Relaxed structures from a DFT study of the intrinsic stacking fault on (111) in a random diamond-cubic Si0.167Ge0.833 alloy

They can include metastable forms and reference structures, such as a clean host or a free molecule. Learned potentials proposed many of the starting structures, and made any amorphous part.

The alloy (Ge120Si24), relaxed in r2SCAN:
144
Lattice="11.9517 -6.9003 0 0 13.8007 0 0 -2.3001 19.5542" pbc="T T T"
Ge 9.958 -5.747 0.413
Ge 3.975 -2.266 0.41
Ge 7.966 -2.246 0.387
Si 2.009 1.15 0.412
Ge 9.919 1.133 0.376
Si 6.007 1.166 0.361
Ge 4.019 4.559 0.426
Ge 7.942 4.572 0.385
Ge 11.943 4.611 0.407
Ge 1.987 8.046 0.399
Ge 5.974 8.055 0.408
Ge 0.009 4.586 0.45
Ge 7.978 -2.321 2.844
Ge 1.991 1.131 2.822
Ge 9.963 1.138 2.834
Ge 5.988 1.157 2.776
Si 3.983 4.592 2.832
Ge 7.973 4.601 2.843
Ge 1.996 8.032 2.841
Ge 9.931 -5.727 2.862
Ge 3.945 -2.271 2.863
Si 0.01 4.587 2.858
Ge 5.993 8.062 2.861
Ge 0.019 11.527 2.859
Si 7.962 -4.596 3.643
Ge 5.978 -1.141 3.639
Ge 0.001 2.314 3.649
Ge 3.992 2.32 3.623
Ge 1.997 5.704 3.626
Ge 5.945 5.729 3.649
Ge 9.998 -1.176 3.675
Si 1.979 -1.134 3.664
Ge 7.968 2.295 3.654
Ge 9.964 5.765 3.703
Ge 0.007 9.203 3.652
Ge 3.977 9.209 3.66
Ge 7.978 -4.599 6.048
Si 9.97 -1.153 6.084
Ge 1.946 -1.132 6.08
Ge 5.984 -1.14 6.086
Ge -0.001 2.257 6.103
Ge 4.018 2.318 6.085
Ge 7.95 2.319 6.105
Ge 11.94 2.296 6.1
Ge 1.981 5.735 6.082
Ge 5.986 5.71 6.104
Si 9.993 5.767 6.116
Ge 3.971 9.202 6.106
Si 11.923 -6.917 6.925
Ge 5.983 -3.452 6.89
Ge 9.968 -3.423 6.881
Ge 3.972 0.006 6.889
Ge 8.008 -0.007 6.891
Ge 11.922 -0.019 6.907
Ge 1.991 3.433 6.908
Si 5.978 3.442 6.904
Ge 9.958 3.491 6.902
Ge 3.981 6.887 6.91
Ge 8.004 6.887 6.88
Ge 1.975 10.359 6.949
Ge 9.975 -3.45 9.334
Ge 5.98 -3.441 9.337
Si 0.002 -0.023 9.303
Ge 3.97 -0.012 9.336
Ge 8.016 0.015 9.345
Ge 5.968 3.451 9.309
Ge 7.979 6.9 9.332
Ge 1.975 3.444 9.357
Ge 9.978 3.431 9.355
Ge 0 6.934 9.369
Ge 3.936 6.927 9.358
Si 1.979 10.335 9.364
Ge 10.005 -5.77 10.143
Ge 3.953 -2.325 10.147
Ge 1.952 1.123 10.147
Ge 5.98 1.14 10.147
Ge 7.971 4.59 10.149
Si 1.972 8.095 10.138
Ge 7.983 -2.298 10.164
Ge 11.948 -2.285 10.214
Si 9.972 1.16 10.151
Ge 3.97 4.602 10.16
Ge 5.972 8.053 10.15
Ge 0.027 11.517 10.173
Ge 10.011 -5.733 12.625
Ge 3.981 -2.297 12.618
Ge 8.017 -2.318 12.627
Si 11.92 -2.32 12.647
Ge 1.947 1.123 12.626
Ge 5.974 1.138 12.617
Ge 9.968 1.156 12.574
Ge 3.959 4.586 12.625
Ge 7.976 4.603 12.615
Ge 1.97 8.06 12.567
Ge 5.984 8.054 12.615
Si 0.001 11.548 12.612
Si 11.948 -6.929 13.423
Ge 5.994 -3.441 13.447
Si 9.992 -3.446 13.431
Ge 11.943 -0.036 13.414
Ge 5.975 3.444 13.442
Ge 10.004 3.468 13.415
Ge 3.972 6.908 13.418
Ge 7.991 6.915 13.428
Ge 1.953 10.375 13.416
Ge 3.972 0.007 13.47
Ge 7.984 -0.002 13.45
Ge 1.938 3.444 13.462
Ge 0.011 -0.001 15.848
Ge 6.007 -3.409 15.916
Ge 9.937 -3.432 15.867
Si 3.987 0.016 15.899
Ge 7.989 -0.017 15.93
Ge 11.926 0.002 15.89
Si 1.981 3.437 15.891
Ge 5.961 3.426 15.905
Ge 9.967 3.409 15.892
Ge 3.97 6.9 15.885
Ge 7.969 6.9 15.893
Ge 1.996 10.367 15.884
Ge 9.971 -5.742 16.694
Si 7.983 -2.294 16.734
Ge 3.985 -2.249 16.701
Ge 5.956 1.118 16.746
Si 9.959 1.136 16.699
Ge 2.017 1.159 16.694
Ge 0.017 4.575 16.695
Ge 3.946 4.578 16.692
Ge 7.965 4.585 16.699
Ge 11.949 4.605 16.715
Ge 1.978 8.061 16.7
Ge 5.968 8.065 16.71
Ge 9.96 -5.736 19.145
Si 7.937 -2.276 19.11
Ge 11.94 -2.318 19.146
Ge 9.957 1.147 19.107
Ge 3.983 4.574 19.145
Ge 7.966 4.589 19.142
Ge 1.99 8.06 19.145
Ge 0.036 -2.272 19.164
Ge 3.996 -2.244 19.159
Ge 2.001 1.116 19.163
Si 5.978 1.109 19.16
Ge 5.972 8.068 19.157

The alloy (Ge120Si24), relaxed in r2SCAN:
144
Lattice="11.9517 -6.9003 0 0 13.8007 0 1.992 1.1501 19.5539" pbc="T T T"
Ge 7.965 -2.248 0.389
Si 2.007 1.147 0.41
Ge 9.916 1.127 0.38
Si 6.007 1.163 0.36
Ge 4.018 4.554 0.423
Ge 7.939 4.571 0.391
Ge 11.941 4.611 0.405
Ge 1.984 8.043 0.395
Ge 5.972 8.055 0.41
Ge 9.957 8.052 0.411
Ge 3.975 11.531 0.411
Ge 11.958 -2.317 0.45
Ge 7.978 -2.322 2.846
Ge 1.989 1.129 2.822
Ge 9.962 1.134 2.837
Ge 5.988 1.156 2.776
Si 3.983 4.59 2.829
Ge 7.971 4.602 2.847
Ge 1.994 8.032 2.837
Si 11.961 -2.314 2.857
Ge 11.971 4.628 2.857
Ge 5.993 8.062 2.863
Ge 9.931 8.073 2.862
Ge 3.946 11.528 2.864
Ge 5.979 -1.14 3.642
Ge 3.993 2.32 3.621
Ge 11.959 2.305 3.648
Ge 1.998 5.706 3.621
Ge 5.942 5.731 3.648
Si 7.964 9.205 3.645
Ge 11.953 -4.585 3.651
Ge 9.998 -1.177 3.679
Ge 7.968 2.296 3.654
Ge 9.964 5.766 3.704
Ge 3.977 9.209 3.659
Si 1.98 12.667 3.665
Ge 11.954 -4.64 6.107
Si 9.971 -1.151 6.087
Ge 5.987 -1.138 6.09
Ge 4.02 2.32 6.083
Ge 7.95 2.323 6.104
Ge 11.941 2.3 6.095
Ge 1.983 5.74 6.075
Ge 5.983 5.714 6.102
Si 9.994 5.768 6.117
Ge 3.972 9.203 6.105
Ge 7.982 9.203 6.052
Ge 1.95 12.67 6.083
Ge 9.971 -3.42 6.89
Ge 3.975 0.008 6.893
Ge 8.01 -0.003 6.894
Ge 11.925 -0.015 6.9
Ge 1.995 3.439 6.902
Si 5.977 3.446 6.902
Ge 9.957 3.49 6.901
Ge 3.979 6.889 6.912
Ge 8.002 6.885 6.878
Si 11.925 6.883 6.926
Ge 5.984 10.348 6.891
Ge 1.976 10.355 6.948
Ge 9.977 -3.447 9.345
Ge 3.972 -0.009 9.34
Ge 8.018 0.019 9.348
Ge 1.981 3.452 9.349
Ge 5.968 3.456 9.306
Ge 7.975 6.894 9.331
Si 11.955 6.873 9.303
Ge 5.977 10.355 9.338
Ge 11.957 0.038 9.36
Ge 9.979 3.426 9.355
Ge 3.933 6.925 9.362
Si 1.977 10.327 9.363
Ge 1.949 1.132 10.137
Ge 5.983 1.151 10.148
Ge 10.001 8.024 10.132
Ge 3.947 11.472 10.139
Ge 7.976 -2.294 10.164
Ge 11.957 -2.274 10.209
Si 9.981 1.157 10.155
Ge 3.976 4.605 10.17
Ge 7.972 4.584 10.153
Ge 11.979 4.608 10.169
Ge 5.968 8.046 10.154
Si 1.971 8.09 10.157
Ge 7.984 -2.298 12.626
Si 11.982 -2.276 12.643
Ge 10.007 1.133 12.581
Ge 1.967 1.186 12.612
Ge 5.988 1.159 12.618
Ge 3.949 4.582 12.641
Ge 7.973 4.586 12.622
Si 11.954 4.609 12.603
Ge 1.947 8.037 12.595
Ge 5.963 8.039 12.621
Ge 9.982 8.047 12.605
Ge 3.96 11.499 12.608
Ge 10.011 -3.434 13.421
Ge 3.976 0.018 13.419
Ge 7.995 0.015 13.438
Si 11.949 -0.031 13.414
Si 1.954 3.469 13.411
Ge 10.005 3.451 13.43
Ge 7.976 6.898 13.432
Ge 11.959 6.863 13.437
Ge 1.944 10.357 13.426
Ge 5.971 10.352 13.432
Ge 5.97 3.455 13.484
Ge 3.956 6.898 13.464
Ge 1.997 3.458 15.839
Ge 9.966 -3.455 15.889
Ge 3.994 0.018 15.884
Ge 8.004 0.043 15.91
Ge 11.923 0.017 15.854
Ge 9.985 3.429 15.918
Si 5.98 3.466 15.907
Ge 11.952 6.849 15.908
Si 3.974 6.893 15.892
Ge 7.955 6.877 15.898
Ge 5.965 10.348 15.895
Ge 1.958 10.355 15.9
Ge 7.966 -2.285 16.706
Ge 11.961 -2.289 16.697
Ge 1.988 1.157 16.702
Ge 5.982 1.2 16.705
Si 9.977 1.156 16.731
Ge 4.006 4.612 16.691
Ge 7.953 4.568 16.74
Si 11.945 4.581 16.717
Ge 2.003 8.024 16.688
Ge 5.941 8.027 16.697
Ge 9.954 8.034 16.704
Ge 3.969 11.511 16.7
Ge 11.95 -2.287 19.146
Si 9.929 1.173 19.108
Ge 11.945 4.593 19.119
Ge 1.976 8.03 19.142
Ge 5.976 8.021 19.148
Ge 9.955 8.038 19.146
Ge 3.981 11.509 19.145
Ge 7.965 -2.283 19.154
Ge 2.027 1.178 19.154
Ge 5.989 1.203 19.161
Ge 3.99 4.565 19.161
Si 7.972 4.557 19.156

The alloy (Ge120Si24), relaxed in r2SCAN:
144
Lattice="11.9517 -6.9003 0 0 13.8007 0 -1.992 1.1501 19.5538" pbc="T T T"
Ge 9.96 -5.751 0.409
Ge 3.978 -2.266 0.415
Ge 7.968 -2.251 0.386
Si 2.01 1.148 0.412
Ge 9.922 1.128 0.373
Si 6.009 1.165 0.361
Ge 0.01 4.583 0.449
Ge 4.021 4.557 0.428
Ge 7.943 4.569 0.384
Ge 1.989 8.042 0.403
Ge 5.974 8.054 0.409
Ge -0.007 11.511 0.406
Ge 7.979 -2.324 2.844
Ge 1.99 1.13 2.823
Ge 9.964 1.135 2.832
Ge 5.988 1.156 2.776
Si 3.983 4.592 2.832
Ge 7.972 4.6 2.842
Ge 1.996 8.03 2.844
Ge 9.932 -5.729 2.861
Ge 3.947 -2.271 2.867
Si 0.01 4.587 2.857
Ge 5.993 8.062 2.862
Ge 0.02 11.527 2.859
Si 7.962 -4.596 3.643
Ge 5.979 -1.14 3.64
Ge -0.001 2.315 3.65
Ge 3.991 2.321 3.622
Ge 1.995 5.705 3.627
Ge 5.943 5.731 3.647
Ge 9.997 -1.176 3.674
Si 1.979 -1.133 3.667
Ge 7.968 2.296 3.651
Ge 9.963 5.765 3.704
Ge 0.006 9.204 3.651
Ge 3.977 9.21 3.662
Ge 7.978 -4.597 6.048
Si 9.969 -1.15 6.083
Ge 5.985 -1.138 6.087
Ge -0.003 2.26 6.106
Ge 4.015 2.32 6.083
Ge 7.948 2.321 6.101
Ge 1.978 5.741 6.083
Ge 5.982 5.713 6.101
Si 9.991 5.767 6.118
Ge -0.015 9.199 6.099
Ge 3.971 9.204 6.109
Ge 1.945 12.671 6.083
Ge 5.985 -3.45 6.894
Ge 9.966 -3.419 6.885
Ge 3.974 0.007 6.889
Ge 8.009 -0.005 6.89
Ge 1.991 3.438 6.905
Si 5.976 3.444 6.899
Ge 9.955 3.488 6.905
Ge -0.033 6.885 6.909
Ge 3.98 6.889 6.911
Ge 8.002 6.887 6.875
Ge 1.974 10.358 6.948
Si -0.031 13.785 6.929
Ge 5.981 -3.443 9.342
Ge 9.974 -3.445 9.338
Ge 3.973 -0.011 9.335
Ge 8.018 0.015 9.342
Ge 5.969 3.451 9.302
Ge 7.977 6.898 9.326
Si 0.002 13.777 9.308
Ge 1.978 3.449 9.352
Ge 9.976 3.424 9.36
Ge -0.003 6.936 9.373
Ge 3.934 6.925 9.361
Si 1.977 10.331 9.362
Ge 9.999 -5.769 10.134
Ge 1.955 1.13 10.139
Ge 5.987 1.144 10.143
Ge 7.968 4.59 10.145
Si 1.969 8.092 10.144
Ge 3.95 11.474 10.141
Ge 7.981 -2.292 10.175
Si 9.969 1.154 10.17
Ge 0 4.619 10.213
Ge 3.976 4.601 10.161
Ge 5.972 8.048 10.151
Ge 0.026 11.51 10.168
Ge 9.979 -5.712 12.609
Ge 8.011 -2.276 12.646
Ge 1.983 1.148 12.613
Ge 6.013 1.133 12.613
Ge 9.937 1.132 12.602
Si -0.024 4.584 12.644
Ge 3.974 4.585 12.627
Ge 7.971 4.605 12.609
Ge 1.963 8.046 12.575
Ge 5.981 8.054 12.616
Si -0.005 11.507 12.603
Ge 3.974 11.5 12.61
Ge 5.988 -3.438 13.434
Si 9.993 -3.43 13.414
Ge 3.997 0.01 13.435
Si 7.973 0.006 13.435
Ge 9.987 3.459 13.414
Ge -0.017 6.858 13.45
Ge 3.972 6.903 13.425
Ge 7.985 6.912 13.435
Ge 1.952 10.361 13.416
Ge -0.001 13.771 13.428
Ge 5.985 3.439 13.462
Ge 1.951 3.461 13.465
Ge 9.979 -3.443 15.842
Ge 0.012 0.008 15.892
Ge 4.015 0.04 15.908
Ge 7.941 0.023 15.867
Ge 5.994 3.428 15.938
Si 1.991 3.465 15.896
Ge 9.941 3.456 15.891
Si -0.003 6.887 15.883
Ge 3.963 6.881 15.893
Ge 7.97 6.859 15.905
Ge 1.975 10.348 15.885
Ge 5.974 10.348 15.897
Ge 9.961 -5.744 16.704
Ge 3.974 -2.286 16.707
Ge 7.98 -2.291 16.689
Ge 9.98 1.125 16.684
Ge 1.996 1.201 16.703
Si 5.988 1.154 16.739
Ge 0.027 4.613 16.699
Ge 3.96 4.571 16.739
Si 7.967 4.583 16.702
Ge 1.954 8.03 16.694
Ge 5.966 8.034 16.702
Ge -0.011 11.508 16.714
Ge 7.97 -2.289 19.141
Ge 9.952 1.13 19.139
Si 5.945 1.17 19.113
Ge 7.967 4.594 19.108
Ge 1.992 8.023 19.147
Ge 5.971 8.037 19.144
Ge 3.978 -2.283 19.155
Ge -1.953 1.178 19.156
Ge 2.006 1.205 19.16
Ge 0.011 4.566 19.166
Si 3.985 4.559 19.156
Ge 0.001 11.507 19.155

The alloy (Ge120Si24), relaxed in r2SCAN:
144
Lattice="11.9517 -6.9003 0 0 13.8007 0 1.992 1.1501 19.5547" pbc="T T T"
Ge 7.966 -2.245 0.395
Si 2.003 1.144 0.419
Ge 9.914 1.127 0.385
Si 6.002 1.166 0.365
Ge 4.017 4.555 0.424
Ge 7.944 4.577 0.4
Ge 11.943 4.608 0.409
Ge 1.987 8.04 0.403
Ge 5.983 8.06 0.415
Ge 9.962 8.054 0.413
Ge 3.976 11.53 0.414
Ge 11.955 -2.319 0.46
Ge 1.988 1.127 2.829
Ge 9.958 1.135 2.842
Ge 5.983 1.155 2.78
Si 3.98 4.589 2.831
Ge 1.994 8.029 2.845
Ge 7.977 -2.322 2.852
Si 11.958 -2.315 2.866
Ge 7.973 4.605 2.854
Ge 11.971 4.626 2.861
Ge 5.998 8.064 2.867
Ge 9.933 8.073 2.866
Ge 3.946 11.526 2.867
Ge 5.976 -1.141 3.646
Ge 3.988 2.32 3.628
Ge 1.994 5.703 3.628
Ge 5.94 5.731 3.65
Si 7.965 9.205 3.65
Ge 11.952 -4.587 3.658
Ge 9.995 -1.177 3.686
Ge 7.963 2.296 3.657
Ge 11.956 2.302 3.653
Ge 9.965 5.765 3.71
Ge 3.977 9.207 3.663
Si 1.979 12.663 3.669
Ge 11.951 -4.642 6.113
Si 9.968 -1.151 6.094
Ge 5.983 -1.139 6.094
Ge 4.015 2.32 6.09
Ge 7.947 2.321 6.107
Ge 11.938 2.296 6.101
Ge 1.98 5.738 6.084
Ge 5.983 5.714 6.105
Si 9.993 5.766 6.122
Ge 3.973 9.202 6.109
Ge 7.98 9.203 6.056
Ge 1.947 12.667 6.085
Ge 9.969 -3.42 6.893
Ge 3.972 0.007 6.896
Ge 8.007 -0.003 6.899
Ge 11.923 -0.017 6.911
Ge 1.992 3.439 6.914
Si 5.976 3.446 6.905
Ge 9.956 3.488 6.907
Ge 3.98 6.889 6.915
Ge 8.005 6.887 6.882
Si 11.925 6.882 6.93
Ge 5.986 10.349 6.9
Ge 1.976 10.354 6.95
Ge 9.977 -3.447 9.346
Ge 3.969 -0.01 9.343
Ge 5.969 3.456 9.309
Ge 7.984 6.898 9.334
Si 11.958 6.873 9.307
Ge 5.983 10.358 9.35
Ge 8.014 0.019 9.353
Ge 11.954 0.035 9.374
Ge 9.979 3.426 9.361
Ge 1.976 3.451 9.362
Ge 3.937 6.927 9.365
Si 1.979 10.328 9.364
Ge 1.95 1.13 10.145
Ge 5.977 1.15 10.147
Ge 7.974 4.589 10.15
Ge 10.008 8.027 10.138
Ge 3.948 11.472 10.142
Ge 7.984 -2.292 10.172
Ge 11.948 -2.278 10.219
Si 9.974 1.155 10.159
Ge 3.973 4.606 10.165
Ge 11.981 4.607 10.167
Ge 5.976 8.046 10.151
Si 1.973 8.091 10.151
Ge 8.017 -2.275 12.62
Si 11.924 -2.308 12.636
Ge 9.974 1.115 12.566
Ge 1.939 1.168 12.604
Ge 5.969 1.159 12.598
Ge 3.97 4.597 12.612
Ge 7.983 4.595 12.598
Si 11.951 4.599 12.582
Ge 1.974 8.05 12.566
Ge 5.99 8.052 12.597
Ge 10.014 8.064 12.597
Ge 3.969 11.504 12.592
Si 11.948 -4.553 13.402
Ge 5.98 -1.149 13.407
Si 10 -1.149 13.409
Ge 3.963 2.291 13.442
Ge 7.985 2.283 13.418
Ge 11.939 2.332 13.4
Ge 1.949 5.739 13.43
Ge 5.981 5.742 13.426
Ge 10.001 5.739 13.405
Ge 3.977 9.192 13.405
Ge 7.995 9.203 13.403
Ge 1.944 12.642 13.408
Ge 11.969 -4.575 15.828
Ge 9.975 -1.094 15.845
Ge 5.959 -1.14 15.872
Si 3.976 2.302 15.868
Ge 7.992 2.282 15.89
Ge 11.918 2.314 15.887
Si 1.992 5.746 15.862
Ge 5.976 5.726 15.891
Ge 9.995 5.725 15.882
Ge 3.97 9.18 15.87
Ge 7.979 9.201 15.867
Ge 1.953 12.634 15.879
Ge 7.98 -2.278 16.681
Ge 11.978 -2.267 16.672
Ge 2.016 1.164 16.674
Ge 5.945 1.179 16.687
Si 9.956 1.161 16.716
Ge 3.946 4.576 16.682
Ge 7.984 4.588 16.738
Si 11.953 4.59 16.696
Ge 1.972 8.009 16.678
Ge 5.98 8.04 16.694
Ge 9.987 8.051 16.677
Ge 3.967 11.49 16.685
Ge 11.948 -2.285 19.143
Si 9.922 1.174 19.112
Ge 11.944 4.594 19.119
Ge 1.975 8.026 19.149
Ge 9.965 8.042 19.141
Ge 3.983 11.504 19.148
Ge 7.97 -2.278 19.151
Ge 2.028 1.175 19.15
Ge 5.982 1.202 19.162
Ge 3.983 4.56 19.169
Si 7.979 4.562 19.168
Ge 5.986 8.028 19.158

The alloy (Ge120Si24), relaxed in r2SCAN:
144
Lattice="11.9517 -6.9003 0 0 13.8007 0 -1.992 1.1501 19.5547" pbc="T T T"
Ge 9.963 -5.749 0.413
Ge 3.975 -2.269 0.419
Ge 7.962 -2.244 0.392
Si 2.01 1.146 0.412
Ge 9.912 1.13 0.382
Si 5.998 1.17 0.372
Ge 4.022 4.556 0.434
Ge 7.94 4.573 0.391
Ge 1.989 8.038 0.403
Ge 5.975 8.055 0.418
Ge -0.009 11.507 0.412
Ge 0.009 4.584 0.456
Ge 7.978 -2.32 2.849
Ge 1.992 1.128 2.824
Ge 9.96 1.136 2.84
Ge 5.984 1.159 2.785
Si 3.985 4.59 2.838
Ge 7.972 4.601 2.848
Ge 1.999 8.029 2.846
Ge 9.935 -5.729 2.865
Ge 3.947 -2.273 2.872
Si 0.011 4.587 2.863
Ge 5.995 8.062 2.869
Ge 0.02 11.525 2.863
Si 7.966 -4.596 3.646
Ge 5.979 -1.14 3.648
Ge 3.991 2.321 3.63
Ge 1.998 5.703 3.631
Ge 9.999 -1.176 3.682
Si 1.98 -1.136 3.668
Ge 0.004 2.314 3.653
Ge 7.967 2.296 3.659
Ge 5.946 5.73 3.653
Ge 9.966 5.763 3.708
Ge 0.008 9.201 3.654
Ge 3.979 9.208 3.667
Ge 7.981 -4.598 6.052
Si 9.969 -1.15 6.09
Ge 5.984 -1.138 6.095
Ge 0 2.259 6.11
Ge 4.016 2.32 6.09
Ge 7.949 2.322 6.109
Ge 1.98 5.739 6.086
Ge 5.986 5.713 6.106
Si 9.994 5.765 6.122
Ge -0.012 9.196 6.103
Ge 3.973 9.202 6.113
Ge 1.948 12.667 6.085
Ge 5.985 -3.452 6.898
Ge 9.968 -3.419 6.89
Ge 3.97 0.007 6.895
Ge 8.007 -0.003 6.898
Ge 1.992 3.439 6.913
Si 5.975 3.446 6.905
Ge 9.957 3.487 6.909
Ge -0.031 6.883 6.915
Ge 3.981 6.887 6.916
Ge 8.004 6.887 6.882
Si -0.027 13.783 6.929
Ge 1.975 10.355 6.953
Ge 5.98 -3.444 9.347
Ge 9.973 -3.445 9.345
Ge 3.965 -0.011 9.341
Ge 5.964 3.456 9.308
Ge 7.981 6.898 9.333
Si 0.005 13.776 9.307
Ge 8.009 0.019 9.352
Ge 9.977 3.425 9.365
Ge 1.974 3.451 9.359
Ge -0.004 6.936 9.378
Ge 3.937 6.924 9.364
Si 1.978 10.328 9.369
Ge 10.007 -5.771 10.134
Ge 1.951 1.133 10.146
Ge 5.972 1.15 10.142
Ge 7.97 4.588 10.146
Si 1.974 8.087 10.148
Ge 3.95 11.473 10.143
Ge 7.978 -2.292 10.171
Si 9.967 1.155 10.168
Ge -0.002 4.621 10.215
Ge 3.971 4.603 10.17
Ge 5.975 8.045 10.152
Ge 0.028 11.51 10.169
Ge 10.014 -5.736 12.592
Ge 3.974 -2.292 12.594
Ge 8.011 -2.276 12.619
Ge 9.967 1.113 12.578
Ge 1.945 1.171 12.607
Ge 5.964 1.16 12.59
Si -0.023 4.587 12.63
Ge 3.97 4.594 12.62
Ge 7.977 4.595 12.592
Ge 1.981 8.045 12.56
Ge 5.992 8.053 12.599
Si 0 11.501 12.584
Ge 7.997 -4.597 13.405
Si 10.003 -1.164 13.396
Ge 5.982 -1.139 13.42
Si -0.003 2.345 13.399
Ge 7.969 2.285 13.424
Ge 1.95 5.734 13.439
Ge 5.978 5.744 13.429
Ge 9.994 5.741 13.397
Ge -0.004 9.228 13.381
Ge 3.979 9.196 13.402
Ge 1.949 12.647 13.404
Ge 3.969 2.29 13.461
Ge 9.977 -1.145 15.824
Ge 0.019 2.314 15.824
Ge 7.975 -4.594 15.87
Ge 1.982 -1.144 15.87
Ge 5.967 -1.093 15.892
Si 4.004 2.292 15.895
Ge 7.919 2.314 15.901
Si 2.004 5.731 15.876
Ge 5.989 5.718 15.897
Ge 9.93 5.728 15.871
Ge -0.002 9.192 15.855
Ge 3.982 9.188 15.865
Ge 9.98 -5.748 16.685
Ge 3.98 -2.298 16.692
Ge 7.975 -2.277 16.681
Ge 9.941 1.15 16.681
Ge 2.024 1.173 16.679
Si 5.935 1.186 16.718
Ge 0.029 4.616 16.689
Ge 3.962 4.57 16.713
Si 7.963 4.594 16.685
Ge 1.993 8.002 16.676
Ge 5.983 8.039 16.687
Ge -0.007 11.496 16.695
Ge 7.966 -2.283 19.149
Ge 9.945 1.131 19.149
Si 5.929 1.181 19.115
Ge 7.962 4.596 19.11
Ge 1.998 8.019 19.148
Ge 5.974 8.042 19.147
Ge 3.978 -2.284 19.158
Ge -1.949 1.172 19.156
Ge 2.005 1.2 19.157
Ge 0.011 4.566 19.171
Si 3.985 4.56 19.154
Ge 0 11.503 19.155

The alloy (Ge120Si24), relaxed in r2SCAN:
144
Lattice="11.9517 -6.9003 0 0 13.8007 0 0 -2.3001 19.5544" pbc="T T T"
Ge 9.96 -5.749 0.421
Ge 3.973 -2.275 0.419
Ge 7.966 -2.242 0.393
Si 2.007 1.145 0.416
Ge 9.917 1.133 0.384
Si 6.003 1.17 0.363
Ge 4.018 4.56 0.434
Ge 7.943 4.574 0.393
Ge 11.944 4.601 0.408
Ge 1.989 8.041 0.407
Ge 5.974 8.055 0.412
Ge 0.009 4.589 0.453
Ge 7.978 -2.319 2.85
Ge 1.991 1.13 2.826
Ge 9.962 1.139 2.841
Ge 5.985 1.161 2.779
Si 3.983 4.595 2.838
Ge 7.974 4.604 2.849
Ge 1.998 8.031 2.849
Ge 9.932 -5.727 2.87
Ge 3.944 -2.276 2.87
Si 0.009 4.591 2.862
Ge 5.994 8.062 2.865
Ge 0.02 11.523 2.861
Si 7.962 -4.594 3.646
Ge 5.976 -1.137 3.642
Ge 3.99 2.324 3.628
Ge 1.997 5.707 3.633
Ge 9.997 -1.172 3.682
Si 1.979 -1.134 3.668
Ge 0.002 2.318 3.653
Ge 7.966 2.299 3.658
Ge 5.945 5.732 3.654
Ge 9.967 5.765 3.71
Ge 0.008 9.203 3.658
Ge 3.979 9.208 3.668
Ge 7.979 -4.597 6.052
Ge 1.946 -1.132 6.085
Ge 5.983 -1.137 6.089
Si 9.968 -1.149 6.091
Ge 0 2.26 6.109
Ge 4.016 2.322 6.09
Ge 7.948 2.323 6.108
Ge 11.939 2.296 6.106
Ge 1.981 5.74 6.087
Ge 5.986 5.713 6.108
Si 9.994 5.765 6.124
Ge 3.974 9.201 6.113
Si 11.924 -6.918 6.93
Ge 5.985 -3.451 6.895
Ge 9.968 -3.42 6.888
Ge 3.971 0.007 6.894
Ge 8.005 -0.004 6.896
Ge 11.922 -0.019 6.914
Ge 1.991 3.438 6.914
Si 5.976 3.444 6.908
Ge 9.957 3.486 6.911
Ge 3.982 6.886 6.919
Ge 8.005 6.886 6.883
Ge 1.977 10.355 6.951
Ge 5.982 -3.444 9.343
Ge 9.974 -3.448 9.34
Si 0.003 -0.027 9.308
Ge 3.966 -0.013 9.34
Ge 8.01 0.015 9.349
Ge 5.966 3.451 9.313
Ge 7.983 6.895 9.336
Ge 1.972 3.449 9.362
Ge 9.978 3.421 9.366
Ge 0 6.932 9.376
Ge 3.94 6.922 9.368
Si 1.98 10.326 9.366
Ge 10.005 -5.769 10.138
Ge 3.952 -2.329 10.141
Ge 1.95 1.13 10.144
Ge 5.974 1.144 10.148
Si 1.975 8.087 10.148
Ge 7.981 -2.294 10.165
Ge 11.945 -2.28 10.222
Si 9.971 1.149 10.162
Ge 3.971 4.6 10.169
Ge 7.972 4.586 10.15
Ge 5.978 8.049 10.152
Ge 0.03 11.507 10.167
Ge 10.01 -5.73 12.597
Ge 3.976 -2.293 12.591
Ge 8.014 -2.276 12.61
Si 11.92 -2.312 12.64
Ge 9.97 1.107 12.57
Ge 1.942 1.169 12.603
Ge 5.966 1.153 12.6
Ge 3.967 4.593 12.618
Ge 7.982 4.595 12.598
Ge 1.977 8.048 12.56
Ge 5.992 8.06 12.598
Si 0.002 11.5 12.581
Ge 7.995 -4.587 13.419
Si 11.95 -4.557 13.403
Ge 1.952 -1.157 13.4
Ge 5.989 -1.152 13.421
Si 9.99 -1.162 13.416
Ge 7.979 2.279 13.416
Ge 11.941 2.328 13.384
Ge 1.944 5.738 13.431
Ge 10.003 5.746 13.392
Ge 5.977 5.75 13.415
Ge 3.976 9.197 13.403
Ge 3.966 2.284 13.455
Ge 0.019 2.318 15.829
Ge 7.974 -4.551 15.892
Ge 1.994 -1.15 15.864
Ge 6.001 -1.158 15.893
Ge 9.936 -1.131 15.857
Si 3.987 2.291 15.886
Ge 7.985 2.275 15.887
Ge 11.918 2.278 15.861
Si 1.984 5.739 15.863
Ge 5.966 5.743 15.875
Ge 9.969 5.757 15.862
Ge 3.968 9.188 15.868
Ge 9.978 -5.73 16.685
Ge 3.987 -2.305 16.697
Si 7.976 -2.277 16.716
Si 9.954 1.141 16.674
Ge 2.018 1.163 16.691
Ge 5.953 1.161 16.73
Ge 0.013 4.622 16.673
Ge 3.949 4.575 16.664
Ge 7.974 4.594 16.683
Ge 1.976 8.006 16.67
Ge 5.977 8.058 16.696
Ge 0.005 11.493 16.703
Si 7.934 -2.268 19.112
Ge 11.94 -2.312 19.144
Ge 9.953 1.144 19.103
Ge 3.984 4.574 19.141
Ge 7.968 4.591 19.145
Ge 1.99 8.049 19.138
Ge 9.961 -5.737 19.152
Ge 3.995 -2.255 19.168
Ge 2 1.116 19.173
Si 5.978 1.117 19.163
Ge 5.973 8.069 19.16
Ge 0.036 11.519 19.169
